Relaxed surfaces of BaAg9Zn2 (I41/amd)

Miller indices refer to the conventional cell with roughly a = 11.4 Å, c = 7.4 Å. A slab's termination, or an adsorbate's site, needn't be the most stable one. Unless it was free, the lattice is the bulk crystal's, which may come from another functional.

A (210) slab (72 Ag, 8 Ba and 16 Zn atoms), relaxed in RPBE:
96
Lattice="7.5258 0 0 0 25.9735 0 0 0 26.1894" pbc="T T F"
Zn 7.505 2.912 8.225
Ag 3.047 10.647 8.379
Ag 0.716 23.649 8.435
Ag 5.247 1.542 8.986
Ag 2.327 7.975 9.037
Ag 6.113 14.46 8.985
Ag 0.294 10.06 9.077
Ag 1.446 20.978 9.052
Ag 3.477 23.067 9.108
Ba 4.752 5.218 9.221
Zn 5.541 11.635 9.225
Ba 6.526 18.232 9.235
Ag 3.341 13.295 9.319
Zn 5.762 24.608 9.3
Ag 0.432 0.324 9.386
Ag 2.409 2.475 9.406
Ag 5.134 8.898 9.364
Ag 1.409 15.497 9.393
Ag 6.164 21.883 9.416
Ag 1.045 5.147 9.459
Ag 2.674 18.196 9.491
Ag 0.524 12.704 10.121
Ag 3.3 25.721 10.172
Zn 7.463 7.649 10.323
Zn 3.838 20.657 10.356
Ag 4.154 15.848 10.561
Ag 7.005 2.84 10.92
Ag 6.063 0.161 11.63
Ag 2.356 6.662 11.55
Ag 5.18 13.218 11.566
Ag 7.033 15.424 11.591
Ag 1.394 19.705 11.58
Ag 4.189 2.368 11.671
Ba 2.806 10.393 11.739
Ag 6.574 10.452 11.815
Ba 0.956 23.381 11.801
Zn 1.88 3.852 11.918
Ag 5.215 7.62 11.932
Zn 1.889 16.841 11.856
Ag 4.711 23.411 11.883
Ag 7.076 5.419 12.045
Ag 2.318 14.056 11.994
Ag 4.256 18.335 11.994
Ag 6.078 20.596 11.99
Ag 1.448 1.045 12.069
Ag 4.217 4.933 12.943
Ag 7.104 17.93 12.948
Zn 7.519 13 13.025
Ag 0.454 8.054 13.246
Ag 3.342 21.03 13.241
Zn 3.756 25.96 13.164
Ag 3.313 7.568 14.145
Ag 5.211 11.942 14.121
Ag 2.315 18.364 14.2
Ag 0.493 20.625 14.195
Ag 6.081 24.904 14.196
Ag 1.452 5.367 14.258
Zn 5.643 9.135 14.272
Ag 0.949 15.549 14.306
Zn 5.652 22.119 14.333
Ag 2.812 2.535 14.374
Ba 4.719 15.579 14.389
Ba 6.569 2.594 14.451
Ag 0.426 10.619 14.518
Ag 6.119 6.324 14.639
Ag 2.3 12.826 14.56
Ag 5.157 19.256 14.609
Ag 3.27 23.536 14.598
Ag 1.417 25.743 14.624
Ag 3.242 10.147 15.269
Ag 0.391 23.112 15.628
Zn 0.075 18.303 15.833
Zn 3.7 5.338 15.866
Ag 7.063 13.239 16.017
Ag 4.286 0.282 16.068
Ag 4.808 7.84 16.73
Ag 6.437 20.764 16.699
Ag 1.371 4.089 16.825
Ag 6.172 10.512 16.783
Ag 4.195 12.663 16.803
Ag 2.401 17.077 16.773
Ag 5.172 23.463 16.797
Zn 1.999 14.352 16.889
Ag 7.104 25.665 16.87
Zn 1.778 1.352 16.964
Ba 0.989 7.768 16.969
Ba 2.763 20.728 16.955
Ag 4.057 2.927 17.112
Ag 7.24 15.893 17.081
Ag 5.208 17.982 17.138
Ag 6.09 5.012 17.152
Ag 1.484 11.444 17.204
Ag 2.35 24.5 17.204
Ag 6.81 2.34 17.81
Ag 4.478 15.311 17.754
Zn 3.742 10.075 17.964

A (210) slab with H added as an adsorbate (72 Ag, 8 Ba, 1 H and 16 Zn atoms), relaxed in RPBE with the first 49 atoms held:
97
Lattice="7.5258 0 0 0 25.9735 0 0 0 26.1894" pbc="T T F"
Zn 7.505 2.912 6.975
Ag 3.047 10.647 7.129
Ag 0.716 23.649 7.185
Ag 5.247 1.542 7.736
Ag 6.113 14.46 7.735
Ag 2.327 7.975 7.787
Ag 0.294 10.06 7.827
Ag 1.446 20.978 7.802
Ag 3.477 23.067 7.858
Ba 4.752 5.218 7.971
Zn 5.541 11.635 7.975
Ba 6.526 18.232 7.985
Ag 0.432 0.324 8.136
Ag 5.134 8.898 8.114
Ag 3.341 13.295 8.069
Ag 1.409 15.497 8.143
Zn 5.762 24.608 8.05
Ag 2.409 2.475 8.156
Ag 1.045 5.147 8.209
Ag 2.674 18.196 8.241
Ag 6.164 21.883 8.166
Ag 0.524 12.704 8.871
Ag 3.3 25.721 8.922
Zn 7.463 7.649 9.073
Zn 3.838 20.657 9.106
Ag 4.154 15.848 9.311
Ag 7.005 2.84 9.67
Ag 2.356 6.662 10.3
Ag 5.18 13.218 10.316
Ag 7.033 15.424 10.341
Ag 1.394 19.705 10.33
Ag 6.063 0.161 10.38
Ag 4.189 2.368 10.421
Ba 2.806 10.393 10.489
Ag 6.574 10.452 10.565
Zn 1.889 16.841 10.606
Ba 0.956 23.381 10.551
Ag 4.711 23.411 10.633
Zn 1.88 3.852 10.668
Ag 5.215 7.62 10.682
Ag 2.318 14.056 10.744
Ag 4.256 18.335 10.744
Ag 6.078 20.596 10.74
Ag 1.448 1.045 10.819
Ag 7.076 5.419 10.795
Ag 4.217 4.933 11.693
Ag 7.104 17.93 11.698
Zn 7.519 13 11.775
Zn 3.756 25.96 11.914
Ag 0.458 8.06 12.009
Ag 3.31 21.041 12.027
Ag 3.321 7.568 12.894
Ag 5.205 11.935 12.861
Ag 2.312 18.369 12.947
Ag 1.454 5.373 13
Zn 5.633 9.145 13.028
Ag 0.977 15.547 13.048
Ag 0.452 20.595 12.996
Zn 5.657 22.13 13.044
Ag 6.054 24.883 12.964
Ag 2.8 2.512 13.12
Ba 4.724 15.568 13.102
Ba 6.566 2.578 13.173
Ag 0.407 10.627 13.285
Ag 2.318 12.807 13.285
Ag 5.173 19.281 13.348
Ag 1.403 25.742 13.347
Ag 6.112 6.332 13.386
Ag 3.312 23.565 13.373
Ag 3.22 10.136 14.016
Ag 0.434 23.115 14.308
Zn 3.7 5.367 14.626
Ag 7.062 13.222 14.742
Zn 0.099 18.378 14.659
Ag 4.297 0.245 14.847
Ag 1.377 4.08 15.544
Ag 4.804 7.855 15.473
Ag 4.197 12.637 15.543
Ag 2.391 17.044 15.486
Ag 6.422 20.753 15.507
Ag 6.192 10.503 15.569
Zn 1.991 14.312 15.608
Ag 5.172 23.479 15.639
Ag 7.1 25.68 15.594
Zn 1.798 1.337 15.68
Ba 0.985 7.773 15.732
Ba 2.837 20.751 15.734
Ag 4.064 2.92 15.82
Ag 7.239 15.885 15.783
Ag 5.19 17.934 15.841
Ag 6.098 5.001 15.881
Ag 2.314 24.523 15.946
Ag 1.485 11.449 15.954
Ag 6.825 2.34 16.544
Ag 4.473 15.281 16.474
H 5.3 21.827 16.553
Zn 3.749 10.095 16.705

A (210) slab with H added as an adsorbate (72 Ag, 8 Ba, 1 H and 16 Zn atoms), relaxed in RPBE with the first 49 atoms held:
97
Lattice="7.5258 0 0 0 25.9735 0 0 0 26.1894" pbc="T T F"
Zn 7.505 2.912 6.975
Ag 3.047 10.647 7.129
Ag 0.716 23.649 7.185
Ag 5.247 1.542 7.736
Ag 6.113 14.46 7.735
Ag 2.327 7.975 7.787
Ag 0.294 10.06 7.827
Ag 1.446 20.978 7.802
Ag 3.477 23.067 7.858
Ba 4.752 5.218 7.971
Zn 5.541 11.635 7.975
Ba 6.526 18.232 7.985
Ag 0.432 0.324 8.136
Ag 5.134 8.898 8.114
Ag 3.341 13.295 8.069
Ag 1.409 15.497 8.143
Zn 5.762 24.608 8.05
Ag 2.409 2.475 8.156
Ag 1.045 5.147 8.209
Ag 2.674 18.196 8.241
Ag 6.164 21.883 8.166
Ag 0.524 12.704 8.871
Ag 3.3 25.721 8.922
Zn 7.463 7.649 9.073
Zn 3.838 20.657 9.106
Ag 4.154 15.848 9.311
Ag 7.005 2.84 9.67
Ag 2.356 6.662 10.3
Ag 5.18 13.218 10.316
Ag 7.033 15.424 10.341
Ag 1.394 19.705 10.33
Ag 6.063 0.161 10.38
Ag 4.189 2.368 10.421
Ba 2.806 10.393 10.489
Ag 6.574 10.452 10.565
Zn 1.889 16.841 10.606
Ba 0.956 23.381 10.551
Ag 4.711 23.411 10.633
Zn 1.88 3.852 10.668
Ag 5.215 7.62 10.682
Ag 2.318 14.056 10.744
Ag 4.256 18.335 10.744
Ag 6.078 20.596 10.74
Ag 1.448 1.045 10.819
Ag 7.076 5.419 10.795
Ag 4.217 4.933 11.693
Ag 7.104 17.93 11.698
Zn 7.519 13 11.775
Zn 3.756 25.96 11.914
Ag 0.456 8.064 11.998
Ag 3.34 21.022 11.991
Ag 3.321 7.571 12.896
Ag 5.209 11.942 12.866
Ag 2.319 18.371 12.949
Ag 0.495 20.631 12.94
Ag 1.45 5.381 13.001
Zn 5.635 9.15 13.027
Ag 6.051 24.894 12.962
Ag 2.77 2.536 13.122
Ag 0.981 15.54 13.052
Ba 4.729 15.571 13.116
Zn 5.646 22.125 13.085
Ba 6.561 2.594 13.165
Ag 0.414 10.627 13.287
Ag 2.321 12.814 13.29
Ag 3.251 23.544 13.284
Ag 6.112 6.337 13.386
Ag 5.167 19.264 13.36
Ag 1.426 25.729 13.38
Ag 3.226 10.145 14.018
Ag 0.356 23.118 14.384
Zn 0.081 18.309 14.579
Zn 3.68 5.395 14.651
Ag 7.071 13.223 14.742
Ag 4.296 0.324 14.77
Ag 6.467 20.751 15.435
Ag 1.354 4.059 15.528
Ag 4.803 7.867 15.471
Ag 4.204 12.655 15.549
Ag 2.4 17.054 15.49
Ag 6.193 10.512 15.566
Zn 1.994 14.322 15.609
Ag 5.169 23.453 15.591
Ag 7.122 25.641 15.622
Zn 1.792 1.315 15.693
Ba 0.982 7.781 15.732
Ba 2.781 20.806 15.729
Ag 4.04 2.949 15.822
Ag 7.237 15.881 15.803
Ag 6.099 5.001 15.871
Ag 5.205 17.972 15.873
Ag 1.492 11.455 15.957
Ag 2.351 24.499 15.982
Ag 6.793 2.319 16.526
Ag 4.474 15.304 16.488
Zn 3.757 10.108 16.712
H 3.609 23.275 16.66

A (210) slab with CO added as an adsorbate (72 Ag, 8 Ba, 1 C, 1 O and 16 Zn atoms), relaxed in RPBE with the first 49 atoms held:
98
Lattice="7.5258 0 0 0 25.9735 0 0 0 26.1894" pbc="T T F"
Zn 7.505 2.912 6.975
Ag 3.047 10.647 7.129
Ag 0.716 23.649 7.185
Ag 5.247 1.542 7.736
Ag 6.113 14.46 7.735
Ag 2.327 7.975 7.787
Ag 0.294 10.06 7.827
Ag 1.446 20.978 7.802
Ag 3.477 23.067 7.858
Ba 4.752 5.218 7.971
Zn 5.541 11.635 7.975
Ba 6.526 18.232 7.985
Ag 0.432 0.324 8.136
Ag 5.134 8.898 8.114
Ag 3.341 13.295 8.069
Ag 1.409 15.497 8.143
Zn 5.762 24.608 8.05
Ag 2.409 2.475 8.156
Ag 1.045 5.147 8.209
Ag 2.674 18.196 8.241
Ag 6.164 21.883 8.166
Ag 0.524 12.704 8.871
Ag 3.3 25.721 8.922
Zn 7.463 7.649 9.073
Zn 3.838 20.657 9.106
Ag 4.154 15.848 9.311
Ag 7.005 2.84 9.67
Ag 2.356 6.662 10.3
Ag 5.18 13.218 10.316
Ag 7.033 15.424 10.341
Ag 1.394 19.705 10.33
Ag 6.063 0.161 10.38
Ag 4.189 2.368 10.421
Ba 2.806 10.393 10.489
Ag 6.574 10.452 10.565
Zn 1.889 16.841 10.606
Ba 0.956 23.381 10.551
Ag 4.711 23.411 10.633
Zn 1.88 3.852 10.668
Ag 5.215 7.62 10.682
Ag 2.318 14.056 10.744
Ag 4.256 18.335 10.744
Ag 6.078 20.596 10.74
Ag 1.448 1.045 10.819
Ag 7.076 5.419 10.795
Ag 4.217 4.933 11.693
Ag 7.104 17.93 11.698
Zn 7.519 13 11.775
Zn 3.756 25.96 11.914
Ag 0.443 8.034 12.024
Ag 3.335 21.031 12.001
Ag 3.333 7.556 12.897
Ag 5.21 11.934 12.859
Ag 2.316 18.371 12.944
Ag 0.487 20.622 12.949
Ag 6.073 24.896 12.939
Ag 1.47 5.371 12.992
Zn 5.643 9.128 13.031
Ag 0.978 15.535 13.048
Ag 2.773 2.509 13.108
Ba 4.724 15.567 13.111
Zn 5.649 22.126 13.09
Ba 6.555 2.587 13.173
Ag 0.42 10.612 13.276
Ag 2.324 12.8 13.281
Ag 1.394 25.718 13.348
Ag 5.167 19.264 13.356
Ag 3.273 23.538 13.354
Ag 6.148 6.259 13.469
Ag 3.231 10.132 14.012
Ag 0.394 23.103 14.377
Zn 3.713 5.34 14.614
Zn 0.075 18.322 14.587
Ag 7.071 13.23 14.726
Ag 4.282 0.261 14.802
Ag 1.332 4.05 15.499
Ag 4.802 7.881 15.456
Ag 4.21 12.666 15.538
Ag 2.392 17.053 15.484
Ag 6.435 20.772 15.45
Ag 6.198 10.526 15.55
Zn 1.994 14.325 15.597
Ag 5.165 23.45 15.562
Ag 7.098 25.645 15.606
Zn 1.773 1.32 15.67
Ba 2.772 20.734 15.708
Ag 4.041 2.92 15.797
Ba 1.002 7.795 15.774
Ag 7.231 15.881 15.797
Ag 1.496 11.468 15.941
Ag 5.203 17.972 15.871
Ag 2.343 24.498 15.952
Ag 6.028 5.054 16.096
Ag 6.779 2.316 16.506
Ag 4.465 15.31 16.487
Zn 3.764 10.131 16.7
C 6.59 6.023 18.015
O 7.43 6.717 18.434

A (210) slab with CO added as an adsorbate (72 Ag, 8 Ba, 1 C, 1 O and 16 Zn atoms), relaxed in RPBE with the first 49 atoms held:
98
Lattice="7.5258 0 0 0 25.9735 0 0 0 26.1894" pbc="T T F"
Zn 7.505 2.912 6.975
Ag 3.047 10.647 7.129
Ag 0.716 23.649 7.185
Ag 5.247 1.542 7.736
Ag 6.113 14.46 7.735
Ag 2.327 7.975 7.787
Ag 0.294 10.06 7.827
Ag 1.446 20.978 7.802
Ag 3.477 23.067 7.858
Ba 4.752 5.218 7.971
Zn 5.541 11.635 7.975
Ba 6.526 18.232 7.985
Ag 0.432 0.324 8.136
Ag 5.134 8.898 8.114
Ag 3.341 13.295 8.069
Ag 1.409 15.497 8.143
Zn 5.762 24.608 8.05
Ag 2.409 2.475 8.156
Ag 1.045 5.147 8.209
Ag 2.674 18.196 8.241
Ag 6.164 21.883 8.166
Ag 0.524 12.704 8.871
Ag 3.3 25.721 8.922
Zn 7.463 7.649 9.073
Zn 3.838 20.657 9.106
Ag 4.154 15.848 9.311
Ag 7.005 2.84 9.67
Ag 2.356 6.662 10.3
Ag 5.18 13.218 10.316
Ag 7.033 15.424 10.341
Ag 1.394 19.705 10.33
Ag 6.063 0.161 10.38
Ag 4.189 2.368 10.421
Ba 2.806 10.393 10.489
Ag 6.574 10.452 10.565
Zn 1.889 16.841 10.606
Ba 0.956 23.381 10.551
Ag 4.711 23.411 10.633
Zn 1.88 3.852 10.668
Ag 5.215 7.62 10.682
Ag 2.318 14.056 10.744
Ag 4.256 18.335 10.744
Ag 6.078 20.596 10.74
Ag 1.448 1.045 10.819
Ag 7.076 5.419 10.795
Ag 4.217 4.933 11.693
Ag 7.104 17.93 11.698
Zn 7.519 13 11.775
Zn 3.756 25.96 11.914
Ag 0.458 8.064 12.004
Ag 3.332 21.046 12.006
Ag 3.32 7.572 12.895
Ag 5.207 11.939 12.863
Ag 2.319 18.374 12.944
Ag 0.492 20.625 12.948
Ag 6.093 24.91 12.93
Ag 1.453 5.383 13.001
Zn 5.634 9.149 13.031
Ag 0.981 15.539 13.048
Ag 2.79 2.543 13.114
Ba 4.726 15.569 13.108
Zn 5.658 22.137 13.076
Ba 6.57 2.586 13.179
Ag 0.412 10.627 13.286
Ag 2.321 12.81 13.285
Ag 6.116 6.336 13.385
Ag 5.164 19.266 13.352
Ag 3.271 23.542 13.403
Ag 1.43 25.738 13.389
Ag 3.223 10.141 14.018
Ag 0.418 23.124 14.357
Zn 3.709 5.362 14.619
Zn 0.081 18.328 14.591
Ag 7.067 13.222 14.741
Ag 4.243 0.243 14.777
Ag 6.434 20.778 15.428
Ag 1.394 4.085 15.537
Ag 4.807 7.858 15.47
Ag 4.203 12.651 15.544
Ag 2.398 17.047 15.477
Ag 5.213 23.46 15.53
Ag 6.192 10.51 15.568
Zn 1.993 14.317 15.605
Ag 7.077 25.702 15.584
Zn 1.794 1.349 15.671
Ba 0.981 7.786 15.734
Ag 4.083 2.909 15.814
Ag 7.237 15.881 15.793
Ba 2.772 20.737 15.759
Ag 6.106 5.01 15.877
Ag 5.204 17.965 15.859
Ag 1.491 11.456 15.955
Ag 2.338 24.48 16.049
Ag 4.473 15.299 16.479
Ag 6.842 2.361 16.557
Zn 3.752 10.098 16.707
C 2.263 23.443 18.017
O 2.305 22.318 18.331
